Relaxed surfaces of N4Be6B (P3m1)

Miller indices refer to the conventional cell with roughly a = 2.9 Å, c = 20.7 Å. A slab's termination, or an adsorbate's site, needn't be the most stable one. Unless it was free, the lattice is the bulk crystal's, which may come from another functional.

A (10-10) slab (10 B, 60 Be and 40 N atoms), relaxed in r2SCAN with the first 35 atoms held:
110
Lattice="2.8626 0 0 0 21.027 0 0 0 24.9889" pbc="T T F"
Be 1.431 0.867 10.842
N 1.431 2.511 10.842
Be 1.431 4.19 10.842
Be 1.431 10.545 10.842
N 1.431 12.189 10.842
Be 1.431 13.866 10.842
Be 0 5.707 11.668
N 0 7.35 11.668
Be 0 9.028 11.668
Be 0 15.383 11.668
N 0 17.018 11.668
B 0 18.628 11.668
Be 0 20.351 11.668
N 1.431 0.08 12.494
Be 1.431 2.631 12.494
N 1.431 4.887 12.494
Be 1.431 7.452 12.494
N 1.431 9.729 12.494
Be 1.431 12.289 12.494
N 1.431 14.57 12.494
Be 1.431 17.193 12.494
B 1.431 19.222 12.494
Be 0 0.867 13.321
N 0 2.511 13.321
Be 0 4.19 13.321
Be 0 10.545 13.321
N 0 12.189 13.321
Be 0 13.866 13.321
Be 1.431 5.707 14.147
N 1.431 7.35 14.147
Be 1.431 9.028 14.147
Be 1.431 15.383 14.147
N 1.431 17.018 14.147
B 1.431 18.628 14.147
Be 1.431 20.351 14.147
Be 0 20.117 5.535
B 0 18.657 6.706
N 0 7.325 6.785
N 0 17.174 6.756
B 1.431 19.578 6.788
Be 0 5.773 6.946
Be 0 8.911 6.869
Be 0 15.628 7.029
N 1.431 0.042 7.501
N 1.431 9.729 7.511
Be 1.431 17.544 7.498
Be 0 0.858 7.63
N 1.431 4.872 7.623
Be 1.431 7.459 7.558
Be 1.431 3.061 7.661
Be 1.431 12.866 7.697
N 1.431 14.667 7.664
Be 0 10.663 7.998
N 0 2.563 8.206
N 0 12.337 8.222
Be 0 4.29 8.461
Be 0 14.062 8.518
Be 1.431 20.567 9.058
N 1.431 7.41 9.235
Be 1.431 9.126 9.17
N 1.431 17.178 9.215
Be 1.431 5.773 9.269
Be 1.431 15.52 9.296
B 1.431 18.675 9.394
Be 0 2.458 9.934
B 0 19.366 9.913
N 0 4.939 10.048
Be 0 7.471 10.029
N 0 9.848 10.041
Be 0 12.015 9.989
Be 0 17.29 10.046
N 0 0.033 10.132
N 0 14.702 10.062
N 0 4.931 14.932
N 0 9.782 14.921
N 0 14.601 14.928
N 0 0.048 14.967
Be 0 2.68 14.968
Be 0 7.271 14.993
Be 0 12.376 14.955
Be 0 17.12 15.037
B 0 19.245 14.987
Be 1.431 10.629 15.678
N 1.431 12.235 15.748
Be 1.431 0.908 15.789
N 1.431 2.533 15.764
Be 1.431 4.254 15.811
Be 1.431 13.928 15.793
Be 0 9.152 16.476
Be 0 20.459 16.637
N 0 7.43 16.732
B 0 18.714 16.722
N 0 17.087 16.781
Be 0 5.778 16.928
Be 0 15.431 16.908
Be 1.431 7.947 17.277
N 1.431 9.691 17.348
Be 1.431 12.321 17.424
N 1.431 14.51 17.447
B 1.431 19.396 17.397
N 1.431 0.085 17.459
Be 1.431 2.636 17.456
N 1.431 4.863 17.452
Be 1.431 17.529 17.46
Be 0 10.61 18.016
Be 0 0.949 18.137
Be 0 4.079 18.123
Be 0 13.736 18.116
N 0 2.505 18.231
N 0 12.149 18.203

A (0001) slab (2 B, 12 Be and 8 N atoms), relaxed in r2SCAN with the first 11 atoms held:
22
Lattice="2.8626 0 0 -1.4313 2.479 0 0 0 32.8121" pbc="T T F"
Be 0 1.653 11.586
N 0 1.653 13.23
Be 0 0 13.35
Be 0 1.653 14.909
N 0 0 15.606
Be 1.431 0.826 16.426
N 1.431 0.826 18.069
Be 0 0 18.171
Be 1.431 0.826 19.747
N 0 0 20.448
Be 0 1.653 21.264
Be 0 0 6.587
N 1.431 0.826 6.754
B 1.431 0.826 8.267
B 0 0 8.929
Be 1.431 0.826 10.018
N 0 0 10.81
N 0 1.653 22.911
Be 0 0 23.002
Be 0 1.653 24.593
N 0 0 25.297
Be 1.431 0.826 26.128

A (01-11) slab (10 B, 60 Be and 40 N atoms), relaxed in r2SCAN with the first 41 atoms held:
110
Lattice="2.8626 0 0 -1.4313 21.1727 0 0 0 26.0574" pbc="T T F"
N 1.431 7.783 10.694
Be 1.431 6.152 10.887
Be 0 12.785 10.937
N 0 10.242 11.236
Be 0 7.981 11.503
Be 1.431 14.448 11.573
Be 0 20.985 11.634
N 0 5.434 11.803
N 1.431 12.782 11.769
B 0 19.273 11.836
Be 1.431 11.15 11.961
N 0 17.675 12.024
Be 0 3.194 12.067
Be 0 16.051 12.216
N 0 0.66 12.366
B 1.431 19.96 12.587
Be 1.431 4.838 12.706
Be 1.431 17.946 12.824
N 1.431 3.171 12.902
Be 0 9.74 12.96
Be 1.431 1.539 13.095
N 1.431 15.34 13.132
N 0 8.073 13.156
Be 0 6.442 13.349
Be 1.431 13.075 13.399
N 1.431 10.533 13.698
Be 1.431 8.271 13.965
Be 0 14.738 14.035
Be 0 0.102 14.096
N 0 13.073 14.231
N 1.431 5.724 14.265
B 1.431 19.564 14.298
Be 0 11.44 14.423
Be 1.431 3.484 14.529
N 1.431 17.965 14.486
Be 1.431 16.342 14.678
N 1.431 0.951 14.828
B 0 20.251 15.049
Be 0 5.129 15.168
Be 0 18.236 15.286
N 0 3.461 15.364
Be 0 20.427 6.792
N 0 4.944 7.045
N 0 17.155 7.136
B 0 18.599 7.061
Be 0 6.435 7.207
Be 0 3.351 7.269
N 0 0.017 7.404
Be 0 15.594 7.511
B 1.431 19.387 7.452
Be 1.431 1.164 7.705
N 1.431 2.706 7.801
Be 1.431 4.838 7.878
Be 1.431 17.171 7.936
N 0 7.653 8.139
N 1.431 14.957 8.24
Be 0 9.202 8.278
Be 1.431 11.92 8.731
N 1.431 10.163 8.835
Be 1.431 7.252 9.001
Be 0 14.136 9.001
Be 1.431 20.869 9.115
N 0 12.465 9.231
B 1.431 18.971 9.29
Be 1.431 3.113 9.514
N 1.431 5.185 9.506
Be 0 10.801 9.646
N 1.431 17.448 9.582
Be 1.431 15.757 9.793
N 1.431 0.257 9.964
B 0 19.745 10.071
Be 0 4.689 10.186
N 0 2.883 10.395
Be 0 17.705 10.377
Be 1.431 9.389 10.506
Be 0 1.31 10.565
N 0 15.057 10.684
Be 1.431 9.988 15.409
Be 0 1.886 15.552
N 1.431 8.338 15.635
N 0 15.691 15.554
Be 1.431 6.648 15.848
Be 0 13.302 15.844
N 0 10.869 16.088
Be 0 8.319 16.447
Be 1.431 0.525 16.526
Be 1.431 15.016 16.457
N 1.431 13.353 16.627
N 0 6.041 16.684
Be 1.431 11.73 16.78
Be 0 3.876 17.027
N 0 18.315 17.026
B 0 19.946 16.957
Be 0 16.586 17.24
N 0 1.176 17.284
B 1.431 20.702 17.414
Be 1.431 18.733 17.598
Be 0 10.35 17.713
N 1.431 3.738 17.806
Be 1.431 2.212 17.877
Be 1.431 5.375 17.86
N 1.431 15.835 18
N 0 8.686 18.122
Be 0 6.99 18.302
Be 1.431 13.607 18.286
N 1.431 11.019 18.51
Be 1.431 9.19 18.637
Be 0 15.133 18.76
Be 0 11.995 19.067
N 0 13.565 19.063

A (11-20) slab (16 B, 96 Be and 64 N atoms), relaxed in r2SCAN:
176
Lattice="4.9581 0 0 0 21.027 0 0 0 23.4389" pbc="T T F"
Be 3.519 20.48 5.853
Be 1.55 0.93 6.235
Be 3.923 5.918 6.523
B 3.386 18.622 6.548
N 1.489 2.541 6.615
N 3.419 7.378 6.645
N 3.408 17.098 6.628
N 1.515 12.217 6.694
B 4.897 19.443 6.698
N 0.045 20.953 6.699
Be 4.925 2.968 6.82
Be 1.547 4.134 6.848
N 4.919 4.733 6.844
Be 1.187 10.669 6.793
Be 4.952 17.509 6.817
Be 4.945 7.887 6.914
Be 3.342 8.992 6.914
N 4.933 9.577 6.927
Be 4.952 12.717 6.904
Be 1.587 13.829 6.906
N 0.008 14.463 6.929
Be 3.652 15.512 6.876
Be 3.737 0.866 7.438
N 3.967 2.436 8.019
B 0.95 18.674 8.03
B 2.607 19.37 7.965
Be 2.312 2.469 8.057
Be 3.924 4.168 8.142
Be 0.765 5.621 8.142
Be 2.516 7.087 8.065
N 0.873 7.297 8.13
N 2.464 9.805 8.142
Be 2.422 12.029 8.1
N 4.064 12.175 8.146
N 2.497 14.663 8.111
Be 0.872 15.403 8.12
N 0.9 17.09 8.091
Be 2.567 17.267 8.084
Be 0.858 20.561 8.117
N 2.364 4.878 8.193
Be 4.129 10.512 8.16
Be 0.92 9.008 8.282
Be 4.053 13.877 8.274
N 2.511 20.991 8.262
N 1.556 2.41 9.545
Be 4.842 2.369 9.464
N 3.368 17.052 9.546
B 3.408 18.628 9.502
B 0.11 19.27 9.515
Be 3.436 20.428 9.512
Be 1.709 0.767 9.585
Be 1.536 4.098 9.566
N 4.873 4.867 9.612
Be 3.241 5.613 9.619
N 3.298 7.277 9.55
Be 4.955 7.251 9.573
Be 3.308 8.963 9.579
N 0.001 9.731 9.648
N 1.627 12.174 9.572
Be 4.93 12.187 9.584
Be 1.638 13.852 9.576
N 4.956 14.602 9.642
Be 3.325 15.412 9.605
Be 0.069 17.231 9.575
Be 1.646 10.524 9.651
N 0.113 20.968 9.685
Be 4.187 0.782 11.005
N 4.075 2.409 10.968
Be 2.409 2.587 10.994
Be 4.103 4.087 10.965
N 2.412 4.768 11.008
Be 0.771 5.604 11.028
N 0.812 7.271 11.014
Be 2.462 7.377 10.99
Be 0.792 8.961 11.011
N 2.47 9.677 10.992
Be 4.134 10.499 11.021
N 4.115 12.167 11.015
Be 2.468 12.275 11
Be 4.14 13.856 11.008
N 2.485 14.569 10.981
Be 0.833 15.363 11.001
N 0.892 17.008 11.007
Be 2.541 17.196 10.998
B 0.935 18.582 10.98
B 2.59 19.238 10.968
Be 0.914 20.343 11.026
N 2.563 21.005 11.025
Be 1.708 0.782 12.434
Be 4.888 2.587 12.445
N 4.891 4.768 12.431
Be 3.25 5.604 12.411
N 3.291 7.271 12.425
Be 4.941 7.377 12.449
Be 3.272 8.961 12.427
N 4.949 9.677 12.447
Be 1.655 10.499 12.418
N 1.635 12.167 12.424
Be 4.947 12.275 12.439
Be 1.661 13.856 12.431
Be 3.312 15.363 12.438
N 3.371 17.008 12.432
Be 0.062 17.196 12.441
Be 3.393 20.343 12.413
N 0.084 21.005 12.414
N 1.596 2.409 12.471
Be 1.624 4.087 12.474
N 0.006 14.569 12.458
B 3.414 18.582 12.459
B 0.111 19.238 12.471
N 2.394 4.867 13.827
Be 0.762 5.613 13.82
N 2.48 9.731 13.791
Be 4.125 10.524 13.788
N 2.477 14.602 13.797
Be 0.846 15.412 13.834
N 2.592 20.968 13.754
Be 4.188 0.767 13.854
N 4.035 2.41 13.894
Be 4.015 4.098 13.873
N 0.819 7.277 13.888
Be 2.476 7.251 13.866
Be 0.829 8.963 13.86
Be 2.451 12.187 13.855
N 4.106 12.174 13.867
Be 4.117 13.852 13.863
N 0.889 17.052 13.893
Be 2.548 17.231 13.864
B 0.929 18.628 13.936
B 2.589 19.27 13.924
Be 0.957 20.428 13.927
Be 2.363 2.369 13.975
N 4.843 4.878 15.246
Be 3.399 9.008 15.157
Be 1.574 13.877 15.165
N 0.032 20.991 15.177
Be 1.445 4.168 15.297
Be 3.244 5.621 15.297
N 3.352 7.297 15.309
N 4.943 9.805 15.297
Be 1.65 10.512 15.279
Be 4.901 12.029 15.339
N 1.584 12.175 15.293
N 0.018 14.663 15.328
Be 3.352 15.403 15.319
N 3.379 17.09 15.348
Be 3.337 20.561 15.322
N 1.487 2.436 15.42
Be 4.791 2.469 15.382
Be 0.037 7.087 15.374
Be 0.088 17.267 15.355
B 3.429 18.674 15.409
B 0.127 19.37 15.474
Be 1.258 0.866 16.001
Be 2.466 7.887 16.525
Be 0.863 8.992 16.525
N 2.453 9.577 16.512
Be 2.473 12.717 16.535
Be 4.066 13.829 16.533
N 2.487 14.463 16.51
Be 2.446 2.968 16.619
Be 4.026 4.134 16.591
N 2.44 4.733 16.595
Be 3.666 10.669 16.646
Be 1.173 15.512 16.563
Be 2.473 17.509 16.622
N 3.994 12.217 16.745
B 2.418 19.443 16.741
N 2.524 20.953 16.74
N 3.968 2.541 16.824
N 0.94 7.378 16.794
N 0.929 17.098 16.811
Be 1.444 5.918 16.916
B 0.907 18.622 16.891
Be 4.029 0.93 17.204
Be 1.04 20.48 17.586
